Relaxed structures from a DFT study of NMe3 adsorbed on Si(100)-(2×1), with one H on each dimer atom

They can include metastable forms and reference structures, such as a clean host or a free molecule. Learned potentials proposed many of the starting structures, and made any amorphous part.

A slab (C3H33NSi56), relaxed in r2SCAN+rVV10 with the first 32 atoms held:
93
Lattice="10.8715 0 0 0 10.8715 0 0 0 31" pbc="T T F"
H 0.806 0.806 5.006
H 6.239 0.804 5
H 1.912 1.912 5.006
H 7.35 1.914 5
H 3.524 3.524 5.006
H 8.957 3.522 5
H 4.63 4.63 5.006
H 10.068 4.632 5
H 0.804 6.239 5
H 6.242 6.242 5.006
H 7.348 7.348 5.006
H 1.914 7.35 5
H 3.522 8.957 5
H 8.959 8.959 5.006
H 4.632 10.068 5
H 10.066 10.066 5.006
Si 0 0 5.928
Si 5.436 0 5.928
Si 2.718 2.718 5.928
Si 8.154 2.718 5.928
Si 0 5.436 5.928
Si 5.436 5.436 5.928
Si 2.718 8.154 5.928
Si 8.154 8.154 5.928
Si 4.077 1.359 7.287
Si 9.513 1.359 7.287
Si 1.359 4.077 7.287
Si 6.795 4.077 7.287
Si 4.077 6.795 7.287
Si 9.513 6.795 7.287
Si 1.359 9.513 7.287
Si 6.795 9.513 7.287
Si 8.13 0.023 8.644
Si 5.459 2.693 8.643
Si 10.848 2.742 8.644
Si 8.177 5.414 8.644
Si 2.694 5.459 8.644
Si 0.022 8.131 8.644
Si 5.413 8.178 8.644
Si 2.743 10.848 8.643
Si 1.361 1.36 9.915
Si 4.077 4.075 9.915
Si 6.796 6.797 9.919
Si 9.511 9.512 9.919
Si 6.795 1.359 10.085
Si 9.513 4.079 10.085
Si 1.357 6.795 10.084
Si 4.078 9.513 10.085
Si 0.003 0 11.228
Si 2.717 2.719 11.233
Si 5.437 5.433 11.227
Si 8.15 8.157 11.24
Si 5.437 -0.001 11.489
Si 8.154 2.719 11.483
Si 10.869 5.438 11.488
Si 2.717 8.153 11.483
Si 9.59 1.279 12.716
Si 4 1.437 12.725
Si 1.435 4.001 12.726
Si 6.72 4.156 12.723
Si 4.157 6.717 12.715
Si 9.433 6.875 12.732
Si 6.869 9.439 12.739
Si 1.28 9.588 12.723
Si 2.209 0.506 13.941
Si 0.505 2.208 13.94
Si 4.93 3.227 13.941
Si 3.228 4.932 13.939
Si 7.643 5.945 13.949
Si 5.937 7.644 13.948
Si 10.363 8.665 13.949
Si 8.664 10.37 13.948
H 2.586 0.129 15.337
H 0.124 2.583 15.335
H 5.307 2.851 15.337
H 2.854 5.313 15.335
H 8.025 5.545 15.335
H 5.506 8.007 15.326
H 10.763 8.283 15.335
H 8.301 10.798 15.327
H 5.702 9.331 17.156
H 6.961 10.576 17.152
N 7.662 8.609 17.281
H 6.311 7.014 17.376
H 9.271 9.943 17.373
H 8.011 6.571 17.591
H 9.697 8.238 17.585
C 6.664 9.619 17.583
C 7.258 7.324 17.823
C 8.953 8.999 17.82
H 6.53 9.757 18.672
H 7.127 7.357 18.92
H 8.923 9.13 18.917

A slab (C3H33NSi56), relaxed in r2SCAN+rVV10 with the first 32 atoms held:
93
Lattice="10.8715 0 0 0 10.8715 0 0 0 31" pbc="T T F"
H 0.806 0.806 5.006
H 6.239 0.804 5
H 1.912 1.912 5.006
H 7.35 1.914 5
H 3.524 3.524 5.006
H 8.957 3.522 5
H 4.63 4.63 5.006
H 10.068 4.632 5
H 0.804 6.239 5
H 6.242 6.242 5.006
H 7.348 7.348 5.006
H 1.914 7.35 5
H 3.522 8.957 5
H 8.959 8.959 5.006
H 4.632 10.068 5
H 10.066 10.066 5.006
Si 0 0 5.928
Si 5.436 0 5.928
Si 2.718 2.718 5.928
Si 8.154 2.718 5.928
Si 0 5.436 5.928
Si 5.436 5.436 5.928
Si 2.718 8.154 5.928
Si 8.154 8.154 5.928
Si 4.077 1.359 7.287
Si 9.513 1.359 7.287
Si 1.359 4.077 7.287
Si 6.795 4.077 7.287
Si 4.077 6.795 7.287
Si 9.513 6.795 7.287
Si 1.359 9.513 7.287
Si 6.795 9.513 7.287
Si 8.131 0.023 8.644
Si 5.458 2.696 8.644
Si 10.848 2.743 8.643
Si 8.178 5.413 8.643
Si 2.695 5.459 8.645
Si 0.024 8.13 8.645
Si 5.413 8.177 8.643
Si 2.741 10.848 8.643
Si 1.36 1.36 9.914
Si 4.077 4.077 9.919
Si 6.795 6.795 9.916
Si 9.512 9.512 9.918
Si 6.795 1.36 10.083
Si 9.516 4.081 10.084
Si 1.359 6.795 10.087
Si 4.074 9.51 10.083
Si 0.001 0.002 11.229
Si 2.716 2.717 11.233
Si 5.436 5.438 11.234
Si 8.153 8.153 11.233
Si 8.155 2.723 11.479
Si 0.003 5.437 11.492
Si 2.718 8.151 11.49
Si 5.432 10.87 11.48
Si 9.59 1.29 12.717
Si 4 1.433 12.721
Si 1.443 4.001 12.731
Si 6.722 4.155 12.722
Si 4.152 6.712 12.732
Si 9.436 6.874 12.731
Si 6.864 9.436 12.72
Si 1.281 9.592 12.724
Si 2.211 0.507 13.944
Si 0.508 2.211 13.942
Si 4.936 3.219 13.936
Si 7.646 5.944 13.947
Si 5.941 7.647 13.946
Si 10.347 8.684 13.935
Si 8.648 10.38 13.93
Si 3.235 4.917 13.955
H 2.587 0.127 15.338
H 0.126 2.579 15.338
H 5.318 2.836 15.329
H 8.025 5.564 15.342
H 5.565 8.028 15.341
H 10.698 8.345 15.342
H 8.275 10.756 15.327
H 2.873 5.254 15.365
H 0.421 5.865 15.603
H 2.148 7.522 15.952
C 0.345 5.744 16.688
H 0.046 4.715 16.897
H 10.418 6.419 17.047
C 2.068 7.369 17.031
N 1.627 6.017 17.304
H 1.373 8.131 17.43
H 3.051 7.533 17.475
C 1.594 5.75 18.729
H 1.309 4.711 18.902
H 2.584 5.913 19.157
H 0.875 6.398 19.264

A slab (C3H33NSi56), relaxed in r2SCAN+rVV10 with the first 32 atoms held:
93
Lattice="10.8715 0 0 0 10.8715 0 0 0 31" pbc="T T F"
H 0.806 0.806 5.006
H 6.239 0.804 5
H 1.912 1.912 5.006
H 7.35 1.914 5
H 3.524 3.524 5.006
H 8.957 3.522 5
H 4.63 4.63 5.006
H 10.068 4.632 5
H 0.804 6.239 5
H 6.242 6.242 5.006
H 7.348 7.348 5.006
H 1.914 7.35 5
H 3.522 8.957 5
H 8.959 8.959 5.006
H 4.632 10.068 5
H 10.066 10.066 5.006
Si 0 0 5.928
Si 5.436 0 5.928
Si 2.718 2.718 5.928
Si 8.154 2.718 5.928
Si 0 5.436 5.928
Si 5.436 5.436 5.928
Si 2.718 8.154 5.928
Si 8.154 8.154 5.928
Si 4.077 1.359 7.287
Si 9.513 1.359 7.287
Si 1.359 4.077 7.287
Si 6.795 4.077 7.287
Si 4.077 6.795 7.287
Si 9.513 6.795 7.287
Si 1.359 9.513 7.287
Si 6.795 9.513 7.287
Si 8.131 0.023 8.644
Si 5.459 2.695 8.643
Si 10.848 2.742 8.642
Si 8.177 5.413 8.643
Si 2.694 5.46 8.645
Si 0.023 8.131 8.645
Si 5.412 8.176 8.643
Si 2.741 10.847 8.643
Si 1.358 1.359 9.914
Si 4.077 4.079 9.918
Si 6.795 6.796 9.918
Si 9.513 9.513 9.919
Si 6.795 1.359 10.084
Si 9.515 4.08 10.083
Si 1.359 6.796 10.087
Si 4.074 9.508 10.084
Si 0.002 0.002 11.233
Si 2.717 2.717 11.228
Si 5.436 5.438 11.235
Si 8.154 8.153 11.234
Si 8.156 2.721 11.48
Si -0.001 5.44 11.489
Si 2.715 8.154 11.493
Si 5.433 10.867 11.479
Si 9.588 1.286 12.722
Si 3.998 1.429 12.717
Si 1.436 3.998 12.722
Si 6.723 4.155 12.721
Si 4.152 6.716 12.733
Si 9.437 6.878 12.732
Si 6.867 9.436 12.722
Si 1.275 9.59 12.731
Si 2.208 0.51 13.942
Si 0.505 2.213 13.942
Si 4.939 3.211 13.931
Si 3.238 4.907 13.936
Si 7.647 5.944 13.946
Si 5.943 7.648 13.948
Si 8.652 10.372 13.937
Si 10.354 8.673 13.955
H 2.589 0.147 15.339
H 0.13 2.594 15.338
H 5.312 2.836 15.328
H 2.88 5.244 15.342
H 8.023 5.564 15.341
H 5.568 8.029 15.343
H 8.27 10.755 15.329
H 10.722 8.338 15.363
H 2.335 7.742 15.526
H 0.601 6.142 16.058
C 2.479 7.907 16.599
H 2.823 8.932 16.744
H 3.277 7.221 16.938
C 0.746 6.347 17.122
N 1.23 7.7 17.3
H 1.447 5.59 17.52
H 10.659 6.227 17.63
C 1.357 8.032 18.706
H 1.676 9.07 18.812
H 2.091 7.39 19.226
H 0.392 7.915 19.2

A slab (C3H33NSi56), relaxed in r2SCAN+rVV10 with the first 32 atoms held:
93
Lattice="10.8715 0 0 0 10.8715 0 0 0 31" pbc="T T F"
H 0.806 0.806 5.006
H 6.239 0.804 5
H 1.912 1.912 5.006
H 7.35 1.914 5
H 3.524 3.524 5.006
H 8.957 3.522 5
H 4.63 4.63 5.006
H 10.068 4.632 5
H 0.804 6.239 5
H 6.242 6.242 5.006
H 7.348 7.348 5.006
H 1.914 7.35 5
H 3.522 8.957 5
H 8.959 8.959 5.006
H 4.632 10.068 5
H 10.066 10.066 5.006
Si 0 0 5.928
Si 5.436 0 5.928
Si 2.718 2.718 5.928
Si 8.154 2.718 5.928
Si 0 5.436 5.928
Si 5.436 5.436 5.928
Si 2.718 8.154 5.928
Si 8.154 8.154 5.928
Si 4.077 1.359 7.287
Si 9.513 1.359 7.287
Si 1.359 4.077 7.287
Si 6.795 4.077 7.287
Si 4.077 6.795 7.287
Si 9.513 6.795 7.287
Si 1.359 9.513 7.287
Si 6.795 9.513 7.287
Si 8.131 0.023 8.644
Si 5.459 2.695 8.644
Si 10.849 2.742 8.643
Si 8.179 5.413 8.643
Si 2.694 5.459 8.645
Si 0.023 8.13 8.645
Si 5.412 8.177 8.643
Si 2.741 10.848 8.643
Si 1.359 1.359 9.917
Si 4.076 4.076 9.918
Si 6.796 6.795 9.914
Si 9.513 9.512 9.92
Si 6.795 1.359 10.084
Si 9.517 4.08 10.084
Si 1.359 6.795 10.087
Si 4.074 9.51 10.083
Si 0.002 0 11.235
Si 2.717 2.717 11.234
Si 5.438 5.436 11.229
Si 8.153 8.152 11.233
Si 8.159 2.72 11.479
Si 0.001 5.438 11.492
Si 2.715 8.153 11.49
Si 5.434 10.868 11.48
Si 9.59 1.286 12.723
Si 4 1.428 12.721
Si 1.438 3.999 12.732
Si 6.726 4.154 12.717
Si 4.156 6.716 12.724
Si 9.437 6.878 12.732
Si 6.868 9.436 12.722
Si 1.276 9.587 12.733
Si 2.211 0.505 13.947
Si 0.507 2.21 13.948
Si 4.944 3.212 13.93
Si 3.248 4.912 13.935
Si 7.645 5.944 13.943
Si 5.942 7.647 13.944
Si 8.654 10.371 13.937
Si 10.353 8.67 13.956
H 2.592 0.13 15.342
H 0.127 2.587 15.343
H 5.319 2.84 15.327
H 2.91 5.265 15.341
H 8.011 5.561 15.339
H 5.561 8.023 15.339
H 8.272 10.753 15.329
H 10.688 8.306 15.365
H 0.403 5.829 15.58
H 2.043 7.556 15.996
C 0.277 5.716 16.661
H 10.122 5.398 16.855
H 0.959 4.913 16.997
C 1.883 7.441 17.071
N 0.532 6.979 17.321
H 2.649 6.741 17.454
H 2.034 8.411 17.547
C 0.262 6.892 18.743
H 10.097 6.591 18.903
H 0.415 7.867 19.207
H 0.916 6.161 19.254
